Relaxed structures: amorphous Sn45In39Ga16 oxide

A learned potential made each cell by melting and quenching, and DFT then relaxed it at 0 K.

A cell of the glass, with its volume free (Ga6In14O64Sn17), relaxed in r2SCAN+rVV10:
101
Lattice="10.9922 0 0 0 10.9922 0 0 0 10.9922" pbc="T T T"
O 2.017 2.057 0.075
In 6.397 0.342 0.199
Sn 9.681 9.955 0.159
In 8.355 6.569 0.467
In 3.51 9.233 0.474
O 10.299 0.826 0.841
Sn 0.704 7.053 0.834
O 4.767 1.812 0.988
O 4.339 7.218 1.005
O 0.444 3.676 1.211
O 10.821 8.829 1.339
O 5.715 4.769 1.425
O 5.16 10.186 1.449
O 8.044 10.318 1.403
Ga 0.789 1.82 1.467
O 7.322 1.872 1.467
O 8.454 4.854 1.819
O 2.307 10.435 1.775
Ga 5.894 3.038 2.036
O 7.263 7.237 2.102
Sn 8.89 1.008 2.422
O 2.901 4.968 2.503
O 10.742 6.278 2.522
O 1.927 7.728 2.465
In 3.8 0.728 2.574
Sn 10.178 4.348 2.637
In 6.505 9.068 2.572
O 2.011 1.847 2.899
Sn 3.814 6.673 2.906
Ga 7.119 5.547 3.006
Sn 0.986 9.563 3.023
O 10.288 2.33 3.081
O 10.31 10.667 3.19
O 4.635 8.432 3.447
O 4.513 2.709 3.591
O 6.859 3.714 3.601
Sn 2.612 3.516 3.851
O 5.43 5.92 4.002
O 0.771 4.311 4.151
O 4.912 10.911 4.159
O 8.213 0.829 4.302
In 0.793 6.595 4.297
O 7.316 9.296 4.553
O 2.183 10.258 4.598
O 9.312 4.013 4.693
O 8.021 6.216 4.683
O 0.088 8.635 4.667
O 2.813 6.98 4.774
In 9.354 10.025 4.91
Sn 5.499 3.999 5.033
Sn 3.89 9.365 5.065
Sn 10.685 2.666 5.246
In 6.462 0.543 5.285
O 3.553 4.398 5.495
In 6.713 7.51 5.507
O 1.84 2.368 5.656
O 10.662 0.768 5.874
Ga 9.249 5.439 5.853
O 10.734 6.478 6.077
O 6.119 2.458 6.179
O 4.881 8.081 6.25
In 1.919 0.418 6.517
Sn 3.712 6.375 6.486
O 5.64 5.477 6.601
O 3.834 10.596 6.69
O 10.985 3.784 6.908
In 0.296 8.378 7.005
O 9.327 9.523 6.963
O 6.722 0.015 7.289
O 2.469 7.928 7.287
Sn 1.874 3.488 7.521
O 7.283 7.496 7.548
O 8.924 1.839 7.614
O 8.71 5.156 7.63
Ga 9.966 0.269 7.72
O 2.539 5.337 7.736
O 0.694 10.384 7.834
Sn 7.016 2.076 7.986
O 2.939 1.952 8.178
Sn 6.849 5.655 8.25
In 4.933 10.4 8.397
In 7.916 9.152 8.618
O 0.302 7.098 8.678
O 6.537 3.796 8.816
In 10.432 5.216 8.801
Sn 2.284 6.99 9.109
O 4.3 6.683 9.168
O 0.881 3.83 9.284
O 5.689 1.37 9.395
O 9.156 10.789 9.413
O 6.272 9.662 9.794
O 3.64 10.795 10.005
Sn 3.753 1.866 10.11
O 6.736 6.138 10.179
O 3.72 3.936 10.327
O 8.836 8.317 10.362
O 1.871 8.356 10.546
Sn 4.832 5.61 10.833
O 10.235 5.93 10.842
Ga 1.794 3.976 10.899
O 2.028 5.837 10.882
